Relaxed structures from a DFT study of Ti vacancy in Al2Ti (Cmmm)

They can include metastable forms and reference structures, such as a clean host or a free molecule. Learned potentials proposed many of the starting structures, and made any amorphous part.

A periodic cell (Al64Ti31), relaxed in r2SCAN:
95
Lattice="-7.8275 0 7.9828 -7.8275 0 -7.9828 7.8275 -12.0748 0" pbc="T T T"
Al -1.957 -9.983 -5.981
Al -3.905 -8.107 -5.989
Al -5.863 -6.031 -5.994
Al -3.902 -3.965 -6.002
Al -5.876 -2.092 -5.99
Al -7.831 -0.001 -5.981
Ti -3.914 -10.185 -3.986
Ti 0 -10.185 -3.986
Ti -5.871 -7.915 -3.992
Ti -1.957 -7.941 -3.984
Al -7.834 -6.036 -3.984
Al -3.907 -6.036 -4
Ti -5.87 -4.148 -3.992
Ti -1.957 -4.146 -3.98
Ti -7.832 -1.906 -3.97
Ti -3.908 -1.906 -4.014
Al -9.784 -0.007 -3.976
Al -5.87 -0.008 -3.992
Al -5.877 -9.989 -1.998
Al -1.957 -9.996 -1.991
Al 1.964 -9.989 -1.998
Al -7.835 -8.107 -1.995
Al -3.918 -8.123 -1.994
Al 0.004 -8.123 -1.994
Al -9.784 -5.995 -1.975
Al -5.878 -6.031 -1.99
Al -1.957 -6.045 -1.996
Al -7.839 -3.965 -1.982
Al -3.913 -3.956 -1.999
Al 0 -3.956 -1.999
Al -9.784 -2.091 -1.979
Al -5.865 -2.092 -1.994
Al -1.957 -2.084 -1.998
Al -11.751 -0.002 -1.989
Al -7.817 -0.002 -1.989
Al -3.91 -0.001 -2.003
Al -5.888 -12.067 -0.001
Al 1.974 -12.067 -0.001
Al 5.871 -12.068 -0.001
Ti -7.831 -10.173 -0.001
Ti -3.916 -10.193 -0.001
Ti 0.003 -10.193 -0.001
Ti 3.918 -10.173 -0.001
Ti -9.784 -7.904 -0.001
Ti -5.877 -7.926 -0.001
Ti -1.957 -7.931 -0.001
Ti 1.963 -7.926 -0.001
Al -11.69 -5.955 -0.001
Al -7.878 -5.955 -0.001
Al -3.916 -6.042 -0.001
Al 0.002 -6.042 -0.001
Ti -1.957 -4.152 -0.001
Ti -5.854 -4.143 -0.001
Ti 1.941 -4.143 -0.001
Ti -11.766 -1.892 -0.001
Ti -7.803 -1.892 -0.001
Ti -3.911 -1.886 -0.001
Ti -0.002 -1.886 -0.001
Al -9.784 -0.034 -0.001
Al -5.877 -9.989 1.996
Al -1.957 -9.996 1.99
Al 1.964 -9.989 1.996
Al -7.835 -8.107 1.994
Al -3.918 -8.123 1.992
Al 0.004 -8.123 1.992
Al -9.784 -5.995 1.974
Al -5.878 -6.031 1.989
Al -1.957 -6.045 1.995
Al -7.839 -3.965 1.98
Al -3.913 -3.956 1.998
Al 0 -3.956 1.998
Al -9.784 -2.091 1.978
Al -5.865 -2.092 1.992
Al -1.957 -2.084 1.997
Al -11.751 -0.002 1.988
Al -7.817 -0.002 1.988
Al -3.91 -0.001 2.002
Ti -3.914 -10.185 3.984
Ti 0 -10.185 3.984
Ti -5.87 -7.915 3.991
Ti -1.957 -7.941 3.982
Al -7.834 -6.036 3.983
Al -3.907 -6.036 3.999
Ti -5.87 -4.148 3.991
Ti -1.957 -4.146 3.978
Ti -7.832 -1.906 3.968
Ti -3.908 -1.906 4.013
Al -9.784 -0.007 3.974
Al -5.87 -0.008 3.991
Al -1.957 -9.983 5.98
Al -3.905 -8.107 5.987
Al -5.863 -6.031 5.993
Al -3.902 -3.965 6.001
Al -5.876 -2.092 5.989
Al -7.831 -0.001 5.98

A periodic cell (Al64Ti31), relaxed in r2SCAN:
95
Lattice="-7.8275 0 7.9828 -7.8275 0 -7.9828 7.8275 -12.0748 0" pbc="T T T"
Al 0.006 -12.061 -5.995
Al -5.773 -6.036 -6.033
Al -1.964 -6.036 -5.985
Al -5.861 -2.08 -5.992
Al -1.958 -9.983 -5.942
Al -3.909 -8.112 -5.934
Al -3.909 -3.96 -5.933
Ti -3.911 -10.185 -3.989
Ti 0.001 -10.157 -4.008
Ti -5.859 -7.917 -4.007
Al -3.906 -6.036 -3.98
Al -0.001 -6.036 -3.972
Ti -5.859 -4.155 -4.007
Ti -7.827 -1.916 -3.98
Ti -3.911 -1.887 -3.988
Al -9.775 0.001 -3.994
Al -5.876 0.001 -3.994
Ti -1.967 -7.938 -3.904
Ti -1.967 -4.134 -3.904
Al 3.911 -12.069 -1.994
Al -5.879 -9.971 -1.993
Al -1.948 -9.999 -1.984
Al 1.966 -9.992 -1.996
Al -3.923 -8.118 -1.988
Al 0.027 -8.116 -1.977
Al -7.845 -8.046 -2.009
Al -5.946 -6.036 -1.967
Al -1.943 -6.036 -1.969
Al -7.845 -4.027 -2.009
Al -3.923 -3.954 -1.988
Al 0.027 -3.956 -1.977
Al -9.786 -2.09 -2.046
Al -5.88 -2.101 -1.993
Al -1.948 -2.074 -1.984
Al -11.744 -0.003 -1.994
Al -7.822 -0.011 -1.993
Al -5.871 -12.062 -0.002
Al 5.877 -12.042 -0.003
Ti -3.917 -10.196 -0.002
Ti 0.014 -10.203 -0.003
Ti -7.873 -10.09 -0.003
Ti 3.952 -10.131 -0.003
Al -9.9 -7.993 -0.003
Ti -5.835 -7.934 -0.003
Ti -1.946 -7.929 -0.003
Ti 1.989 -7.946 -0.003
Ti -7.97 -6.036 -0.002
Al -3.908 -6.036 -0.003
Al 0.054 -6.036 -0.003
Al -9.9 -4.08 -0.003
Ti -5.835 -4.139 -0.003
Ti -1.946 -4.144 -0.003
Ti 1.989 -4.127 -0.003
Ti -7.874 -1.982 -0.003
Ti -11.703 -1.942 -0.003
Ti -3.917 -1.876 -0.003
Ti 0.014 -1.869 -0.003
Al -9.779 -0.03 -0.003
Al -5.871 -0.01 -0.003
Al 3.911 -12.069 1.988
Al -5.879 -9.971 1.988
Al -1.948 -9.999 1.979
Al 1.966 -9.992 1.991
Al -3.923 -8.118 1.982
Al 0.027 -8.116 1.971
Al -7.845 -8.046 2.004
Al -5.946 -6.036 1.962
Al -1.942 -6.036 1.963
Al -7.845 -4.027 2.004
Al -3.923 -3.954 1.982
Al 0.027 -3.956 1.971
Al -9.786 -2.09 2.041
Al -5.88 -2.101 1.988
Al -1.948 -2.074 1.978
Al -11.744 -0.004 1.989
Al -7.821 -0.011 1.988
Ti -1.967 -7.938 3.899
Ti -1.967 -4.134 3.899
Ti -3.911 -10.185 3.983
Ti 0.001 -10.157 4.003
Ti -5.858 -7.917 4.002
Al -3.906 -6.036 3.975
Al -0.001 -6.036 3.967
Ti -5.859 -4.155 4.002
Ti -7.827 -1.916 3.975
Ti -3.911 -1.887 3.983
Al -9.775 0.001 3.989
Al -5.876 0.001 3.989
Al -1.958 -9.983 5.937
Al -3.909 -8.112 5.928
Al -3.909 -3.96 5.928
Al 0.006 -12.061 5.989
Al -5.773 -6.036 6.027
Al -1.964 -6.036 5.98
Al -5.861 -2.08 5.986

A periodic cell (Al64Ti31), relaxed in r2SCAN:
95
Lattice="-7.8275 0 7.9828 -7.8275 0 -7.9828 7.8275 -12.0748 0" pbc="T T T"
Al 0.013 -12.071 -5.995
Al -1.956 -9.98 -6.001
Al -3.881 -8.106 -6
Al -5.829 -6.045 -6.007
Al -5.856 -2.09 -5.995
Al -1.935 -6.011 -5.936
Al -3.898 -3.974 -5.94
Al -1.952 -12.064 -4.009
Al 1.952 -12.07 -3.992
Ti -3.91 -10.174 -4.007
Ti -0.006 -10.154 -4.018
Ti -5.867 -7.919 -4.006
Al -3.907 -6.043 -3.982
Al -0.006 -6.041 -3.964
Ti -5.861 -4.16 -4.016
Ti -7.83 -1.914 -3.986
Ti -3.913 -1.887 -3.984
Ti -1.964 -7.948 -3.929
Ti -1.969 -4.128 -3.893
Al -9.787 -2.076 -2.057
Al 3.902 -12.072 -1.99
Al -5.877 -9.975 -1.997
Al -1.956 -10 -1.988
Al 1.957 -9.989 -1.996
Al -7.871 -8.053 -1.966
Al -3.929 -8.117 -1.992
Al 0.011 -8.124 -1.983
Al -5.949 -6.035 -1.968
Al -1.951 -6.044 -1.971
Al -7.844 -4.015 -2.024
Al -3.931 -3.96 -1.989
Al 0.021 -3.955 -1.972
Al -5.884 -2.099 -1.997
Al -1.953 -2.074 -1.979
Al -11.741 -0.001 -2.001
Al -7.828 -0.005 -2
Al 5.876 -12.032 -0.002
Ti -7.809 -10.156 -0.002
Ti -3.925 -10.197 -0.002
Ti 0.006 -10.202 -0.002
Ti 3.894 -10.183 -0.002
Ti -5.874 -7.926 -0.002
Ti -1.958 -7.937 -0.002
Ti 1.971 -7.946 -0.002
Al -11.593 -6.148 -0.002
Ti -7.972 -5.999 -0.002
Al -3.915 -6.043 -0.002
Al 0.029 -6.041 -0.002
Ti -5.838 -4.142 -0.002
Ti -1.958 -4.147 -0.002
Ti 1.996 -4.15 -0.002
Al -9.83 -3.996 -0.002
Ti -7.866 -1.964 -0.002
Ti -11.697 -1.928 -0.002
Ti -3.924 -1.877 -0.002
Ti 0.01 -1.875 -0.002
Al -13.682 -0.01 -0.002
Al -9.779 -0.022 -0.002
Al -5.89 -0.021 -0.002
Al 3.902 -12.072 1.986
Al -5.877 -9.975 1.993
Al -1.956 -10 1.984
Al 1.957 -9.989 1.992
Al -7.871 -8.053 1.962
Al -3.929 -8.117 1.988
Al 0.011 -8.124 1.979
Al -5.949 -6.035 1.964
Al -1.951 -6.044 1.967
Al -7.844 -4.015 2.02
Al -3.931 -3.96 1.985
Al 0.021 -3.955 1.968
Al -5.884 -2.099 1.992
Al -1.953 -2.074 1.974
Al -11.741 -0.001 1.996
Al -7.828 -0.005 1.996
Al -9.787 -2.076 2.052
Ti -1.964 -7.948 3.925
Ti -1.969 -4.128 3.889
Al -1.951 -12.064 4.005
Al 1.952 -12.07 3.988
Ti -3.91 -10.174 4.003
Ti -0.006 -10.155 4.013
Ti -5.867 -7.919 4.003
Al -3.907 -6.043 3.977
Al -0.006 -6.041 3.959
Ti -5.861 -4.16 4.011
Ti -7.83 -1.914 3.982
Ti -3.913 -1.887 3.98
Al -1.935 -6.011 5.932
Al -3.898 -3.974 5.936
Al 0.013 -12.071 5.991
Al -1.956 -9.98 5.997
Al -3.881 -8.106 5.995
Al -5.829 -6.045 6.003
Al -5.856 -2.09 5.99

A periodic cell (Al64Ti31), relaxed in r2SCAN:
95
Lattice="-7.8275 0 7.9828 -7.8275 0 -7.9828 7.8275 -12.0748 0" pbc="T T T"
Al -1.953 -9.999 -5.994
Al -3.901 -8.105 -5.992
Al -5.853 -6.036 -5.991
Al -5.878 -2.097 -5.991
Al -7.827 -0.016 -5.993
Al -3.881 -3.959 -5.947
Al -1.951 -12.071 -3.99
Ti -3.903 -10.174 -3.996
Ti -0.003 -10.186 -3.985
Ti -1.965 -7.955 -3.981
Ti -5.867 -7.914 -3.986
Al -3.853 -5.971 -3.997
Ti -5.874 -4.151 -3.999
Ti -7.832 -1.908 -3.969
Ti -3.926 -1.897 -3.996
Al -5.889 -0.001 -3.989
Al -0.029 -3.972 -2.075
Al -3.918 -12.064 -1.992
Al -5.867 -9.99 -2.005
Al -1.957 -9.989 -1.985
Al 1.951 -9.996 -1.99
Al -7.824 -8.115 -1.993
Al -3.909 -8.11 -1.999
Al -0.009 -8.112 -2.003
Al -9.771 -6.008 -1.961
Al -5.876 -6.026 -1.986
Al -1.954 -6.016 -2.029
Al -7.825 -3.968 -1.987
Al -3.896 -3.978 -2.011
Al -9.788 -2.065 -2.021
Al -5.868 -2.098 -1.994
Al -1.958 -2.082 -2.01
Al -7.824 -0.004 -1.979
Al -3.924 0 -2.005
Al -1.971 -12.07 0.012
Ti -7.827 -10.191 -0.014
Ti -3.926 -10.18 0.005
Ti 0.005 -10.185 0.013
Ti 3.924 -10.181 -0.006
Ti -9.786 -7.987 -0.022
Ti -5.861 -7.942 -0.009
Ti -1.958 -7.947 0.003
Ti 1.943 -7.934 -0.01
Al -11.724 -6.041 0.003
Al -7.855 -6.004 0.049
Al -3.907 -6.047 -0.001
Al -0.002 -6.044 -0.019
Ti -1.945 -4.156 0.008
Ti -5.852 -4.139 0.026
Ti 1.949 -4.145 -0.008
Ti -11.752 -1.893 -0.006
Ti -7.849 -1.904 0.029
Ti -3.892 -1.904 -0.025
Ti -0.004 -1.913 -0.039
Al -13.708 -0.007 -0.008
Al -5.854 -0.006 0.007
Al -1.953 -0.009 -0.019
Al -9.793 -3.904 0.06
Al -3.939 -12.068 2
Al 0.022 -12.055 1.994
Al -5.881 -10.001 1.995
Al -1.961 -9.992 1.999
Al 1.968 -9.986 1.994
Al -7.833 -8.123 1.989
Al -3.921 -8.123 1.999
Al 0.005 -8.119 1.998
Al -1.946 -6.059 1.991
Al -9.766 -6.016 1.974
Al -5.915 -6.034 1.998
Al -3.907 -3.959 1.992
Al 0.014 -3.967 1.987
Al -5.868 -2.105 1.996
Al -1.946 -2.088 1.99
Al -9.806 -1.976 2.026
Al -3.907 -0.01 1.99
Ti -7.895 -3.935 2.054
Ti -1.944 -4.16 3.949
Al 1.986 -12.066 3.977
Ti -3.926 -10.184 3.991
Ti 0.005 -10.186 3.98
Ti -5.87 -7.939 3.999
Ti -1.952 -7.938 3.999
Al -3.906 -6.051 3.988
Al -7.881 -5.994 3.954
Al 0.004 -6.044 3.992
Ti -5.854 -4.148 3.971
Ti -7.811 -1.86 3.969
Ti -3.888 -1.896 4.012
Al -9.799 0 3.989
Al -1.956 -9.992 5.972
Al -3.915 -8.117 5.988
Al -5.877 -6.034 5.975
Al -3.902 -3.974 5.975
Al -5.865 -2.096 5.984
Al -7.817 -0.002 5.967

A periodic cell (Al64Ti31), relaxed in r2SCAN:
95
Lattice="-7.8275 0 7.9828 -7.8275 0 -7.9828 7.8275 -12.0748 0" pbc="T T T"
Al -1.949 -10.003 -5.989
Al -3.91 -8.116 -5.989
Al -5.823 -6.025 -5.989
Al -5.82 -2.121 -5.989
Al -7.812 -0.024 -5.989
Al -2.087 -3.924 -4.124
Al 1.939 -12.07 -3.986
Ti -3.906 -10.182 -3.998
Ti -0.002 -10.185 -3.987
Ti -1.96 -7.982 -3.989
Ti -5.878 -7.934 -3.978
Al -7.813 -6.038 -3.987
Al -3.897 -6.039 -4.001
Ti -5.859 -4.129 -3.996
Ti -7.824 -1.918 -3.964
Ti -3.941 -1.852 -3.952
Al -9.775 -0.003 -3.991
Al -3.926 -12.055 -2.004
Al 3.901 -12.056 -1.992
Al -5.874 -9.994 -2.009
Al -1.956 -9.988 -1.989
Al 1.953 -9.994 -1.988
Al -7.828 -8.113 -1.99
Al -3.909 -8.11 -2.004
Al 0 -8.113 -2.006
Al -9.771 -6.02 -1.963
Al -5.873 -6.028 -1.988
Al -1.943 -6.019 -2.033
Al -7.843 -3.971 -1.956
Al -3.904 -3.967 -1.994
Al -0.015 -3.971 -2.038
Al -9.789 -2.067 -2.018
Al -5.878 -2.089 -1.98
Al -1.961 -2.067 -1.978
Al -7.826 -0.003 -1.977
Al -5.888 -12.07 -0.009
Al -1.98 -12.055 0.001
Ti -7.83 -10.186 -0.009
Ti -3.927 -10.174 0.001
Ti 0.003 -10.182 0.014
Ti 3.922 -10.182 0.002
Ti -9.787 -7.984 -0.007
Ti -5.854 -7.945 -0.016
Ti -1.949 -7.938 -0.006
Ti 1.949 -7.935 -0.018
Al -3.9 -6.052 -0.002
Al -11.724 -6.04 0.005
Al -7.853 -6.005 0.044
Al 0.015 -6.037 -0.009
Ti -1.941 -4.162 0.037
Ti -5.837 -4.145 0.019
Ti 1.97 -4.129 0.001
Ti -11.769 -1.851 -0.044
Ti -7.872 -1.898 0.024
Ti -3.885 -1.901 -0.031
Ti 0.003 -1.918 -0.032
Al -5.859 -0.006 0.017
Al -1.947 -0.003 -0.005
Al -9.917 -3.923 0.128
Al -3.951 -12.064 1.993
Al -0.004 -12.068 1.993
Al -5.879 -9.993 1.994
Al -1.962 -9.987 1.993
Al 1.963 -9.998 1.993
Al -7.831 -8.114 1.993
Al -3.914 -8.119 1.994
Al 0.014 -8.109 1.994
Al -1.938 -6.062 1.994
Al -9.765 -5.987 1.992
Al -5.906 -6.041 1.993
Ti -7.869 -3.951 1.992
Al -3.905 -3.96 1.994
Al 0.041 -3.973 1.994
Al -5.869 -2.105 1.993
Al -1.939 -2.092 1.994
Al -9.858 -1.975 1.993
Al -3.912 -0.019 1.993
Al -7.853 -6.004 3.941
Al -1.979 -12.056 3.985
Ti -3.927 -10.174 3.985
Ti 0.003 -10.182 3.972
Ti -5.855 -7.944 4.003
Ti -1.949 -7.938 3.993
Al -3.9 -6.052 3.989
Ti -1.94 -4.162 3.95
Ti -5.838 -4.145 3.968
Ti -7.872 -1.899 3.962
Ti -3.885 -1.901 4.018
Al -5.859 -0.006 3.97
Al -1.956 -9.988 5.975
Al -3.909 -8.11 5.991
Al -5.873 -6.027 5.975
Al -3.904 -3.966 5.981
Al -5.878 -2.089 5.967
Al -7.826 -0.003 5.964

A periodic cell (Al64Ti31), relaxed in r2SCAN:
95
Lattice="-7.8275 0 7.9828 -7.8275 0 -7.9828 7.8275 -12.0748 0" pbc="T T T"
Al -1.938 -9.985 -5.987
Al -3.887 -8.103 -5.99
Al -5.846 -6.035 -5.993
Al -3.88 -3.964 -5.972
Al -5.849 -2.092 -5.994
Al -7.805 -0.007 -5.984
Al -1.939 -12.072 -3.988
Ti -3.893 -10.18 -3.992
Ti 0.022 -10.184 -3.992
Ti -5.857 -7.917 -3.99
Ti -1.932 -7.931 -3.994
Al -7.812 -6.038 -3.991
Al -3.894 -6.043 -3.988
Ti -5.847 -4.148 -3.988
Ti -7.814 -1.903 -3.968
Ti -3.879 -1.901 -4.009
Al -5.846 -0.005 -3.996
Ti -1.967 -4.14 -3.94
Al -3.896 -12.073 -1.988
Al 0.029 -12.065 -1.995
Al 3.932 -12.073 -1.996
Al -5.851 -9.992 -1.996
Al -1.936 -9.991 -1.995
Al 1.979 -9.991 -1.998
Al -7.812 -8.106 -1.991
Al -3.896 -8.122 -1.996
Al 0.02 -8.114 -2.003
Al -9.763 -6.008 -1.985
Al -5.86 -6.035 -1.989
Al -1.934 -6.048 -1.995
Al -7.806 -3.959 -2
Al -3.901 -3.958 -1.991
Al 0.021 -3.959 -2.013
Al -9.761 -2.063 -2.025
Al -5.847 -2.082 -1.996
Al -1.941 -2.082 -1.987
Al 1.982 -12.072 0.008
Al 5.888 -12.073 0.005
Ti -7.808 -10.182 0.001
Ti -3.897 -10.184 0.004
Ti 0.026 -10.182 0.005
Ti 3.936 -10.177 0.005
Ti -9.763 -7.918 0.003
Ti -5.851 -7.937 0
Ti -1.934 -7.932 0
Ti 1.961 -7.942 -0.005
Al -11.719 -6.017 0
Al -7.815 -6 0.002
Al -3.901 -6.043 0.003
Al 0.019 -6.043 -0.002
Ti -1.942 -4.153 -0.001
Ti -5.823 -4.126 -0.008
Ti 1.955 -4.144 0
Ti -11.679 -1.915 0.007
Ti -7.811 -1.886 -0.009
Ti -3.899 -1.89 0.005
Ti 0.02 -1.892 -0.006
Al -13.675 -0.006 0.005
Al -9.757 -0.005 0.004
Al -9.679 -3.946 0.077
Al -5.852 -9.996 1.998
Al -1.937 -9.991 1.997
Al 1.979 -9.989 2
Al -7.808 -8.115 1.995
Al -3.905 -8.112 1.998
Al 0.019 -8.12 1.998
Al -9.755 -5.992 1.988
Al -5.88 -6.012 1.99
Al -1.938 -6.048 1.99
Al -3.912 -3.962 1.992
Al 0.024 -3.956 1.995
Al -5.894 -2.122 1.994
Al -1.937 -2.085 1.994
Al -11.709 -0.007 1.992
Al -7.797 -0.007 1.998
Al -3.908 -0.009 2.002
Al -9.715 -2.08 2.05
Al -1.933 -12.069 3.991
Ti -3.894 -10.181 3.987
Ti 0.022 -10.182 3.99
Ti -5.858 -7.916 3.993
Ti -1.94 -7.933 3.989
Al -7.815 -5.99 3.962
Al -3.896 -6.035 3.992
Ti -1.938 -4.154 3.955
Ti -5.84 -4.131 3.99
Ti -7.809 -1.903 4.003
Ti -3.893 -1.91 4.009
Al -5.849 -0.007 3.992
Al 0.024 -12.072 5.988
Al -1.938 -9.98 5.989
Al -3.894 -8.11 5.987
Al -5.849 -6.031 5.988
Al -3.873 -3.965 5.996
Al -5.842 -2.094 6.001

A periodic cell (Al64Ti31), relaxed in r2SCAN:
95
Lattice="-7.8275 0 7.9828 -7.8275 0 -7.9828 7.8275 -12.0748 0" pbc="T T T"
Al -1.961 -9.98 -5.989
Al -3.913 -8.107 -5.991
Al -5.862 -6.033 -5.995
Al -3.904 -3.971 -5.967
Al -5.865 -2.097 -5.997
Al -7.826 0 -5.991
Al -1.957 -12.068 -3.99
Ti -3.916 -10.186 -3.989
Ti -0.001 -10.176 -4
Ti -5.873 -7.917 -3.997
Ti -1.959 -7.932 -3.994
Al -3.916 -6.037 -3.989
Al -0.004 -6.043 -3.982
Ti -5.877 -4.153 -3.99
Ti -7.831 -1.893 -3.987
Ti -3.908 -1.899 -4.006
Al -5.87 -0.003 -3.998
Ti -1.953 -4.158 -3.944
Al 0.006 -12.071 -1.997
Al 3.912 -12.073 -2.002
Al -5.873 -9.991 -1.998
Al -1.96 -9.994 -1.997
Al 1.957 -9.99 -2
Al -7.833 -8.095 -1.979
Al -3.924 -8.12 -1.996
Al -0.002 -8.125 -1.994
Al -9.75 -5.998 -1.984
Al -5.939 -6.036 -1.96
Al -1.964 -6.05 -1.988
Al -3.928 -3.962 -1.991
Al 0.002 -3.957 -1.99
Al -7.816 -3.948 -2.041
Al -9.776 -2.072 -2.04
Al -5.868 -2.082 -2
Al -1.961 -2.085 -1.991
Al -11.743 -0.008 -1.99
Al 1.959 -12.072 -0.001
Al 5.87 -12.067 -0.001
Ti -7.831 -10.155 -0.001
Ti -3.92 -10.196 -0.001
Ti 0 -10.189 -0.001
Ti 3.916 -10.177 -0.001
Ti -9.803 -7.925 -0.001
Ti -5.871 -7.94 -0.001
Ti -1.97 -7.93 -0.002
Ti 1.958 -7.935 -0.002
Al -11.702 -5.994 -0.001
Al -3.946 -6.04 -0.001
Al 0 -6.046 -0.001
Ti -1.969 -4.158 -0.001
Ti 1.939 -4.15 -0.001
Ti -5.867 -4.128 -0.002
Al -9.64 -4.03 -0.001
Ti -11.688 -1.948 -0.001
Ti -7.844 -1.923 -0.001
Ti -3.92 -1.88 -0.002
Ti -0.003 -1.889 -0.001
Al -13.697 -0.01 -0.001
Al -9.78 -0.018 -0.001
Al 0.006 -12.071 1.994
Al 3.912 -12.073 1.999
Al -5.873 -9.991 1.995
Al -1.959 -9.994 1.994
Al 1.957 -9.99 1.997
Al -7.833 -8.095 1.977
Al -3.924 -8.12 1.993
Al -0.002 -8.125 1.991
Al -9.75 -5.998 1.981
Al -5.939 -6.036 1.957
Al -1.964 -6.05 1.985
Al -3.928 -3.962 1.988
Al 0.002 -3.957 1.987
Al -7.816 -3.948 2.038
Al -9.776 -2.072 2.037
Al -5.868 -2.082 1.997
Al -1.961 -2.085 1.989
Al -11.743 -0.008 1.987
Ti -1.953 -4.158 3.941
Al -1.956 -12.068 3.987
Ti -3.916 -10.186 3.986
Ti -0.001 -10.176 3.997
Ti -5.873 -7.917 3.994
Ti -1.959 -7.932 3.992
Al -3.916 -6.037 3.986
Al -0.003 -6.043 3.979
Ti -5.877 -4.153 3.988
Ti -7.831 -1.893 3.984
Ti -3.908 -1.899 4.003
Al -5.87 -0.003 3.995
Al -1.961 -9.98 5.986
Al -3.913 -8.107 5.988
Al -5.862 -6.033 5.992
Al -3.904 -3.97 5.964
Al -5.865 -2.097 5.995
Al -7.826 0 5.988

A periodic cell (Al64Ti31), relaxed in r2SCAN:
95
Lattice="-7.8275 0 7.9828 -7.8275 0 -7.9828 7.8275 -12.0748 0" pbc="T T T"
Al -1.957 -9.968 -5.991
Al -3.882 -8.09 -5.995
Al -3.902 -3.964 -5.966
Al -5.864 -2.096 -5.993
Al -7.832 -0.006 -5.985
Al -3.872 -6.037 -4.053
Ti -3.909 -10.187 -3.99
Ti -0.005 -10.187 -3.99
Ti -1.957 -7.968 -4.003
Ti -5.865 -7.915 -3.997
Ti -5.86 -4.154 -4.005
Ti -1.956 -4.104 -3.956
Ti -7.832 -1.909 -3.972
Ti -3.904 -1.889 -3.998
Al -9.784 -0.004 -3.99
Al -5.874 -0.005 -3.992
Al -5.871 -9.991 -2
Al -1.957 -10.002 -1.992
Al 1.957 -9.992 -2
Al -7.825 -8.113 -1.993
Al -3.914 -8.122 -2.006
Al 0.001 -8.122 -2.007
Al -9.785 -5.988 -1.952
Al -5.872 -6.031 -1.997
Al -1.957 -6.046 -2.031
Al -7.821 -3.968 -2.01
Al -3.917 -3.959 -2.002
Al 0.004 -3.958 -2.002
Al -9.784 -2.082 -2.02
Al -5.872 -2.093 -1.99
Al -1.957 -2.074 -1.986
Al -11.748 -0.001 -1.992
Al -7.821 0 -1.992
Al -3.918 0 -1.998
Ti -7.835 -10.184 -0.008
Ti -3.923 -10.184 0
Ti 0.009 -10.184 0
Ti 3.921 -10.184 -0.008
Ti -9.785 -7.952 -0.001
Ti -5.87 -7.937 -0.003
Ti -1.957 -7.929 -0.019
Ti 1.956 -7.937 -0.003
Al -11.725 -6.018 0.028
Al -7.844 -6.018 0.027
Al -3.913 -6.045 -0.007
Al -0.001 -6.045 -0.007
Ti -1.957 -4.157 -0.016
Ti -5.851 -4.147 0.007
Ti 1.939 -4.147 0.007
Ti -11.72 -1.902 -0.005
Ti -7.848 -1.903 -0.004
Ti -3.917 -1.893 -0.001
Ti 0.003 -1.893 -0.001
Al -13.702 -0.003 0
Al -9.784 -0.006 0.001
Al -5.867 -0.003 0
Al -1.957 -0.002 0.001
Al -9.785 -3.977 0.079
Al -3.92 -12.069 1.991
Al 0.006 -12.07 1.991
Al -5.885 -9.981 1.994
Al -1.957 -9.987 1.994
Al 1.971 -9.981 1.994
Al -7.859 -8.09 1.988
Al -3.911 -8.12 1.995
Al -0.003 -8.121 1.995
Al -1.957 -6.051 1.989
Al -5.864 -6.038 1.989
Al 1.95 -6.039 1.989
Al -7.84 -3.965 2.016
Al -3.913 -3.961 1.993
Al 0 -3.961 1.993
Al -9.784 -2.064 2.034
Al -5.877 -2.097 1.99
Al -1.957 -2.091 1.993
Al -3.909 -0.005 1.998
Al -7.869 -6.037 3.929
Al -1.957 -12.061 3.985
Ti -3.921 -10.179 3.987
Ti 0.007 -10.179 3.987
Ti -5.877 -7.915 3.985
Ti -1.957 -7.929 4.01
Al -3.914 -6.039 3.993
Al 0 -6.039 3.994
Ti -5.881 -4.154 3.978
Ti -1.957 -4.162 3.964
Ti -7.837 -1.889 3.985
Ti -3.909 -1.909 4.011
Al -5.868 -0.005 3.991
Al -1.957 -9.989 5.978
Al -3.917 -8.113 5.99
Al -5.87 -6.031 5.985
Al -3.92 -3.968 5.973
Al -5.87 -2.093 5.992
Al -7.824 0.001 5.984
